Relaxed structures: Fd-3m Si(100) on F-43m SiC(100)

5 cells of Si(100) on 8 of SiC(100), with [031] along [001]; the film is strained by +1.3% and +1.3% in the plane and −1.1% along its normal. The learned potential PET-MAD placed the film on the substrate, for up to three pairs of terminations. DFT then relaxed up to 6 Å on each side of the interface, with the rest of the substrate held and the rest of the film rigid, and the same atoms of each slab alone.

The interface (C72H10Si157), relaxed in r2SCAN+rVV10:
239
Lattice="6.1523 6.1523 0 -6.1523 6.1523 0 0 0 57.6" pbc="T T F"
Si 1.528 1.548 7.097
Si -1.548 4.625 7.097
Si 4.604 4.625 7.097
Si 1.528 7.701 7.097
C 1.538 2.413 8.74
C -1.538 3.746 8.736
C -1.538 5.489 8.74
C 4.614 5.489 8.74
C -4.614 6.822 8.736
C 1.538 6.822 8.736
C 1.538 8.565 8.74
C -1.538 9.898 8.736
Si 0 0.004 9.677
Si -3.076 3.081 9.677
Si -0.002 3.078 9.677
Si 3.076 3.081 9.677
Si -3.078 6.155 9.677
Si 0 6.157 9.677
Si 3.075 6.155 9.677
Si -0.002 9.231 9.677
C -0.082 1.541 10.782
C -3.158 4.617 10.782
C 0.082 4.617 10.781
C 2.994 4.617 10.782
C -2.994 7.693 10.781
C -0.082 7.693 10.782
C 3.158 7.693 10.781
C 0.082 10.769 10.781
Si 1.538 1.54 11.843
Si -1.539 4.617 11.843
Si 4.614 4.617 11.843
Si 1.538 7.693 11.843
Si -1.538 1.54 11.914
Si -4.615 4.616 11.914
Si 1.538 4.616 11.914
Si -1.538 7.692 11.914
C -1.538 3.093 12.963
C 1.538 3.063 12.963
C -1.539 6.139 12.963
C 4.614 6.139 12.963
C -4.615 6.169 12.963
C 1.538 6.169 12.963
C -1.538 9.245 12.963
C 1.538 9.216 12.963
Si 0 0 14.049
Si -3.076 3.076 14.049
Si 0 3.076 14.049
Si 3.076 3.076 14.049
Si -3.076 6.152 14.049
Si 0 6.152 14.049
Si 3.076 6.152 14.049
Si 0 9.229 14.049
C 0 1.538 15.136
C -3.076 4.614 15.136
C 0 4.614 15.136
C 3.076 4.614 15.136
C -3.076 7.69 15.136
C 0 7.69 15.136
C 3.076 7.69 15.136
C 0 10.767 15.136
Si -1.538 1.538 16.224
Si 1.538 1.538 16.224
Si -4.614 4.614 16.224
Si -1.538 4.614 16.224
Si 1.538 4.614 16.224
Si 4.614 4.614 16.224
Si -1.538 7.69 16.224
Si 1.538 7.69 16.224
C -1.538 3.076 17.312
C 1.538 3.076 17.312
C -4.614 6.152 17.312
C -1.538 6.152 17.312
C 1.538 6.152 17.312
C 4.614 6.152 17.312
C -1.538 9.229 17.312
C 1.538 9.229 17.312
Si 0 0 18.399
Si -3.076 3.076 18.399
Si 0 3.076 18.399
Si 3.076 3.076 18.399
Si -3.076 6.152 18.399
Si 0 6.152 18.399
Si 3.076 6.152 18.399
Si 0 9.229 18.399
C 0 1.538 19.487
C -3.076 4.614 19.487
C 0 4.614 19.487
C 3.076 4.614 19.487
C -3.076 7.69 19.487
C 0 7.69 19.487
C 3.076 7.69 19.487
C 0 10.767 19.487
Si -1.538 1.538 20.574
Si 1.538 1.538 20.574
Si -4.614 4.614 20.574
Si -1.538 4.614 20.574
Si 1.538 4.614 20.574
Si 4.614 4.614 20.574
Si -1.538 7.69 20.574
Si 1.538 7.69 20.574
C -1.54 3.081 21.661
C 1.539 3.08 21.665
C -4.604 6.146 21.664
C 4.625 6.149 21.663
C -1.547 6.151 21.658
C 1.524 6.154 21.669
C -1.538 9.229 21.663
C 1.532 9.233 21.663
Si -3.08 3.1 22.746
Si -0.002 3.087 22.747
Si 3.078 6.152 22.734
Si -6.134 6.141 22.753
Si -3.07 6.133 22.762
Si -0.029 6.165 22.758
Si -3.073 9.221 22.752
Si -0.005 9.23 22.757
C 0.036 1.537 23.813
C -0.058 4.634 23.84
C 3.084 4.612 23.819
C -3.056 7.658 23.842
C 3.067 7.714 23.788
C -3.081 4.617 23.894
C -0.044 7.707 23.865
C 0.036 10.75 23.859
Si -1.529 1.558 24.827
Si 1.5 4.633 24.851
Si -4.574 7.67 24.92
Si 1.535 7.706 24.876
Si -1.513 10.77 24.902
Si -1.558 4.621 25.02
Si -1.585 7.693 25.002
Si 1.548 10.738 25.02
C 4.622 6.191 25.845
C 1.56 3.097 25.864
C 1.514 6.172 25.899
C -1.536 3.038 26.017
C -4.615 6.117 26.132
C 1.57 9.178 26.091
C -1.561 9.261 26.08
C -1.569 6.154 26.202
Si 3.099 6.2 26.932
Si -0.125 0.35 27.015
Si 0.062 2.703 26.959
Si 3.001 3.62 26.994
Si 0.107 6.479 27.105
Si 3.142 8.785 27.133
Si -0.008 8.876 27.111
Si -3.141 6.103 27.341
Si 1.439 3.376 28.699
Si -2.809 4.21 28.914
Si 0.914 5.529 29.209
Si 5.166 5.798 29.184
Si -3.712 7.551 29.254
Si -0.328 9.638 29.294
Si -0.914 4.67 30.41
Si 2.99 5.952 30.372
Si -1.937 8.388 30.517
Si 1.698 9.684 30.472
Si 0.548 0.822 30.554
Si -0.158 2.799 31.754
Si 3.501 4.085 31.811
Si -1.385 6.506 31.83
Si 2.349 7.778 31.761
Si -5.038 5.237 31.943
Si -1.992 2.206 33.169
Si 1.699 3.436 33.169
Si -3.222 5.897 33.169
Si 0.469 7.128 33.169
Si -0.762 10.819 33.169
Si -2.607 4.052 34.512
Si 1.084 5.282 34.512
Si 4.776 6.513 34.512
Si -3.838 7.743 34.512
Si -0.146 8.973 34.512
Si 0.469 0.975 35.854
Si -0.762 4.667 35.854
Si 2.93 5.897 35.854
Si -1.992 8.358 35.854
Si 1.699 9.589 35.854
Si -0.146 2.821 37.197
Si 3.545 4.052 37.197
Si -5.068 5.282 37.197
Si -1.377 6.513 37.197
Si 2.315 7.743 37.197
Si -1.992 2.206 38.54
Si 1.699 3.436 38.54
Si -3.222 5.897 38.54
Si 0.469 7.128 38.54
Si -0.762 10.819 38.54
Si -2.607 4.052 39.883
Si 1.084 5.282 39.883
Si 4.776 6.513 39.883
Si -3.838 7.743 39.883
Si -0.146 8.973 39.883
Si 0.469 0.975 41.225
Si -0.762 4.667 41.225
Si 2.93 5.897 41.225
Si -1.992 8.358 41.225
Si 1.699 9.589 41.225
Si -0.146 2.821 42.568
Si 3.545 4.052 42.568
Si -5.068 5.282 42.568
Si -1.377 6.513 42.568
Si 2.315 7.743 42.568
Si -1.992 2.206 43.911
Si 1.699 3.436 43.911
Si -3.222 5.897 43.911
Si 0.469 7.128 43.911
Si -0.762 10.819 43.911
Si -2.603 4.054 45.249
Si 1.089 5.285 45.249
Si 4.78 6.515 45.249
Si -3.833 7.745 45.249
Si -0.142 8.976 45.249
Si 0.465 1.006 46.591
Si -0.766 4.697 46.591
Si 2.925 5.927 46.591
Si -1.996 8.388 46.591
Si 1.695 9.619 46.591
Si -0.151 2.855 47.934
Si 3.541 4.086 47.934
Si -5.073 5.316 47.934
Si -1.381 6.547 47.934
Si 2.31 7.777 47.934
Si -1.896 1.937 49.212
Si 1.796 3.167 49.212
Si -3.126 5.628 49.212
Si 0.565 6.859 49.212
Si -0.665 10.55 49.212
H -2.662 4.237 49.447
H 1.029 5.467 49.447
H 4.721 6.697 49.447
H -3.893 7.928 49.447
H -0.201 9.158 49.447
H -2.082 2.487 50.579
H 1.61 3.718 50.579
H -3.312 6.179 50.579
H 0.379 7.409 50.579
H -0.851 11.1 50.579

The strained slab of Fd-3m Si(100) alone (H10Si85), relaxed in r2SCAN+rVV10:
95
Lattice="6.1523 6.1523 0 -6.1523 6.1523 0 0 0 35.84" pbc="T T F"
Si -0.213 11.284 6.55
Si 0.855 3.401 6.553
Si 3.426 8.313 6.606
Si 1.298 7.603 7.115
Si -4.265 5.829 7.163
Si 1.118 5.374 7.828
Si 4.683 6.712 7.818
Si -3.974 8.067 7.803
Si -2.772 4.15 7.873
Si -0.149 9.304 7.851
Si -0.857 4.873 9.12
Si -2.046 8.56 9.119
Si 0.311 1.261 9.216
Si 2.922 6.005 9.239
Si 1.617 9.777 9.363
Si -1.454 6.72 10.505
Si -0.243 3.091 10.57
Si 3.491 4.178 10.579
Si -5.178 5.542 10.58
Si 2.27 7.873 10.586
Si -2.07 2.407 11.91
Si 1.621 3.637 11.91
Si -3.301 6.098 11.91
Si 0.391 7.328 11.91
Si -0.84 11.02 11.91
Si -2.686 4.252 13.252
Si 1.006 5.483 13.252
Si 4.697 6.713 13.252
Si -3.916 7.944 13.252
Si -0.225 9.174 13.252
Si 0.391 1.176 14.595
Si -0.84 4.867 14.595
Si 2.851 6.098 14.595
Si -2.07 8.559 14.595
Si 1.621 9.789 14.595
Si -0.225 3.022 15.938
Si 3.467 4.252 15.938
Si -5.147 5.483 15.938
Si -1.455 6.713 15.938
Si 2.236 7.944 15.938
Si -2.07 2.407 17.28
Si 1.621 3.637 17.28
Si -3.301 6.098 17.28
Si 0.391 7.328 17.28
Si -0.84 11.02 17.28
Si -2.686 4.252 18.623
Si 1.006 5.483 18.623
Si 4.697 6.713 18.623
Si -3.916 7.944 18.623
Si -0.225 9.174 18.623
Si 0.391 1.176 19.966
Si -0.84 4.867 19.966
Si 2.851 6.098 19.966
Si -2.07 8.559 19.966
Si 1.621 9.789 19.966
Si -0.225 3.022 21.309
Si 3.467 4.252 21.309
Si -5.147 5.483 21.309
Si -1.455 6.713 21.309
Si 2.236 7.944 21.309
Si -2.07 2.407 22.651
Si 1.621 3.637 22.651
Si -3.301 6.098 22.651
Si 0.391 7.328 22.651
Si -0.84 11.02 22.651
Si -2.681 4.255 23.99
Si 1.01 5.485 23.99
Si 4.702 6.716 23.99
Si -3.911 7.946 23.99
Si -0.22 9.177 23.99
Si 0.386 1.206 25.332
Si -0.844 4.897 25.332
Si 2.847 6.128 25.332
Si -2.075 8.589 25.332
Si 1.617 9.819 25.332
Si -0.229 3.056 26.675
Si 3.462 4.287 26.675
Si -5.151 5.517 26.675
Si -1.46 6.747 26.675
Si 2.232 7.978 26.675
Si -1.974 2.138 27.953
Si 1.717 3.368 27.953
Si -3.205 5.829 27.953
Si 0.487 7.06 27.953
Si -0.744 10.751 27.953
H -2.74 4.437 28.188
H 0.951 5.668 28.188
H 4.642 6.898 28.188
H -3.971 8.129 28.188
H -0.279 9.359 28.188
H -2.16 2.688 29.32
H 1.531 3.918 29.32
H -3.391 6.379 29.32
H 0.301 7.61 29.32
H -0.93 11.301 29.32

The interface (C72H10Si157), relaxed in r2SCAN+rVV10:
239
Lattice="6.1523 6.1523 0 -6.1523 6.1523 0 0 0 57.6" pbc="T T F"
C -1.54 3.111 7.242
C -4.616 6.187 7.242
C 1.537 6.187 7.242
C -1.539 9.264 7.242
Si -2.813 3.08 8.401
Si -0.267 3.081 8.399
Si -5.89 6.156 8.401
Si -3.343 6.157 8.399
Si 0.263 6.156 8.401
Si 2.809 6.157 8.399
Si -2.814 9.232 8.401
Si -0.267 9.233 8.399
C -0.004 1.541 9.45
C -3.08 4.617 9.45
C 0.003 4.617 9.45
C 3.072 4.617 9.45
C -3.073 7.693 9.45
C -0.004 7.693 9.45
C 3.079 7.693 9.45
C 0.003 10.769 9.45
Si 1.538 1.551 10.548
Si -1.538 4.627 10.548
Si 4.615 4.627 10.548
Si 1.539 7.704 10.548
Si 1.539 4.606 10.55
Si -1.538 7.682 10.55
Si 4.615 7.682 10.55
Si 1.539 10.758 10.55
C -1.54 3.078 11.623
C 1.538 3.078 11.628
C -4.616 6.154 11.623
C -1.538 6.154 11.628
C 1.537 6.154 11.623
C 4.614 6.154 11.628
C -1.54 9.23 11.623
C 1.538 9.23 11.628
Si 0 0 12.72
Si -3.076 3.077 12.72
Si -0.002 3.076 12.719
Si 3.076 3.077 12.72
Si -3.078 6.153 12.719
Si 0 6.153 12.72
Si 3.074 6.153 12.719
Si -0.002 9.229 12.719
C 0 1.538 13.798
C -3.076 4.614 13.798
C 0 4.614 13.798
C 3.076 4.614 13.798
C -3.076 7.69 13.798
C 0 7.69 13.798
C 3.076 7.69 13.798
C 0 10.767 13.798
Si -1.538 1.538 14.886
Si 1.538 1.538 14.886
Si -4.614 4.614 14.886
Si -1.538 4.614 14.886
Si 1.538 4.614 14.886
Si 4.614 4.614 14.886
Si -1.538 7.69 14.886
Si 1.538 7.69 14.886
C -1.538 3.076 15.973
C 1.538 3.076 15.973
C -4.614 6.152 15.973
C -1.538 6.152 15.973
C 1.538 6.152 15.973
C 4.614 6.152 15.973
C -1.538 9.229 15.973
C 1.538 9.229 15.973
Si 0 0 17.061
Si -3.076 3.076 17.061
Si 0 3.076 17.061
Si 3.076 3.076 17.061
Si -3.076 6.152 17.061
Si 0 6.152 17.061
Si 3.076 6.152 17.061
Si 0 9.229 17.061
C 0 1.538 18.148
C -3.076 4.614 18.148
C 0 4.614 18.148
C 3.076 4.614 18.148
C -3.076 7.69 18.148
C 0 7.69 18.148
C 3.076 7.69 18.148
C 0 10.767 18.148
Si -1.538 1.538 19.236
Si 1.538 1.538 19.236
Si -4.614 4.614 19.236
Si -1.538 4.614 19.236
Si 1.538 4.614 19.236
Si 4.614 4.614 19.236
Si -1.538 7.69 19.236
Si 1.538 7.69 19.236
C -1.538 3.076 20.324
C 1.538 3.076 20.324
C -4.614 6.152 20.324
C -1.538 6.152 20.324
C 1.538 6.152 20.324
C 4.614 6.152 20.324
C -1.538 9.229 20.324
C 1.538 9.229 20.324
Si -0.009 3.07 21.416
Si 3.074 3.079 21.398
Si -3.076 6.152 21.402
Si 0.01 6.158 21.415
Si 3.079 6.17 21.412
Si 6.142 6.151 21.424
Si 0.012 9.233 21.421
Si 3.074 9.212 21.412
C -0.054 1.532 22.524
C -3.081 4.595 22.465
C 0 4.613 22.493
C 3.081 4.631 22.462
C -3.084 7.696 22.476
C 0.054 7.698 22.517
C 3.078 7.692 22.543
C 0.001 10.768 22.527
Si 1.501 1.537 23.549
Si -1.562 4.604 23.546
Si 1.564 4.621 23.542
Si -1.511 7.703 23.526
Si -4.574 4.618 23.59
Si 4.575 4.613 23.585
Si 1.579 7.7 23.68
Si 4.577 7.684 23.689
C -1.556 6.152 24.534
C 1.541 3.098 24.57
C -4.597 6.17 24.639
C -1.553 9.211 24.625
C 1.571 6.1 24.747
C -1.56 3.12 24.767
C 4.543 6.114 24.769
C 1.606 9.263 24.768
Si -0.061 6.051 25.623
Si 0.055 3.244 25.697
Si -3.032 6.447 25.68
Si -3.106 8.931 25.671
Si -0.022 9.599 25.673
Si 0.016 11.924 25.673
Si -3.051 3.316 25.973
Si 3.045 5.911 25.975
C 2.978 4.192 26.972
C -2.928 5.029 26.991
C 0.577 2.352 27.172
C -0.524 6.84 27.161
Si 3.072 7.688 27.544
Si -1.178 5.262 27.607
Si 0.38 0.638 27.688
Si -0.375 8.54 27.678
Si 1.453 3.701 27.881
Si -3.876 5.697 28.578
Si -2.231 9.681 28.607
Si 4.765 7.115 29.061
Si 1.386 8.26 29.066
Si 0.036 4.597 29.398
Si -3.089 7.672 29.932
Si 4.259 5.194 30.276
Si 1.886 10.199 30.26
Si -0.67 2.681 30.471
Si 0.657 6.542 30.466
Si 1.301 2.09 31.579
Si -1.311 7.133 31.576
Si -0.001 10.767 31.605
Si -2.501 3.413 31.691
Si 2.484 5.814 31.696
Si 1.843 3.996 32.979
Si -1.849 5.227 32.979
Si -5.54 6.457 32.979
Si 3.073 7.688 32.979
Si -0.618 8.918 32.979
Si -0.003 4.612 34.321
Si -3.694 5.842 34.321
Si 4.919 7.073 34.321
Si 1.227 8.303 34.321
Si -2.464 9.534 34.321
Si -0.618 2.766 35.664
Si 4.304 5.227 35.664
Si 0.612 6.457 35.664
Si -3.079 7.688 35.664
Si 1.843 10.149 35.664
Si 1.227 2.151 37.007
Si -2.464 3.381 37.007
Si 2.458 5.842 37.007
Si -1.234 7.073 37.007
Si -0.003 10.764 37.007
Si 1.843 3.996 38.349
Si -1.849 5.227 38.349
Si -5.54 6.457 38.349
Si 3.073 7.688 38.349
Si -0.618 8.918 38.349
Si -0.003 4.612 39.692
Si -3.694 5.842 39.692
Si 4.919 7.073 39.692
Si 1.227 8.303 39.692
Si -2.464 9.534 39.692
Si -0.618 2.766 41.035
Si 4.304 5.227 41.035
Si 0.612 6.457 41.035
Si -3.079 7.688 41.035
Si 1.843 10.149 41.035
Si 1.227 2.151 42.377
Si -2.464 3.381 42.377
Si 2.458 5.842 42.377
Si -1.234 7.073 42.377
Si -0.003 10.764 42.377
Si 1.843 3.996 43.72
Si -1.849 5.227 43.72
Si -5.54 6.457 43.72
Si 3.073 7.688 43.72
Si -0.618 8.918 43.72
Si -0.001 4.616 45.059
Si -3.692 5.847 45.059
Si 4.921 7.077 45.059
Si 1.23 8.308 45.059
Si -2.462 9.538 45.059
Si -0.588 2.762 46.401
Si 4.334 5.223 46.401
Si 0.642 6.453 46.401
Si -3.049 7.684 46.401
Si 1.873 10.145 46.401
Si 1.262 2.146 47.744
Si -2.43 3.377 47.744
Si 2.492 5.838 47.744
Si -1.199 7.068 47.744
Si 0.031 10.76 47.744
Si 0.343 0.401 49.021
Si 1.574 4.093 49.021
Si -2.118 5.323 49.021
Si 2.804 7.784 49.021
Si -0.887 9.014 49.021
H 0.182 4.557 49.257
H -3.51 5.787 49.257
H 5.104 7.018 49.257
H 1.412 8.248 49.257
H -2.279 9.479 49.257
H 2.124 3.907 50.389
H -1.567 5.137 50.389
H -5.259 6.368 50.389
H 3.354 7.598 50.389
H -0.337 8.829 50.389
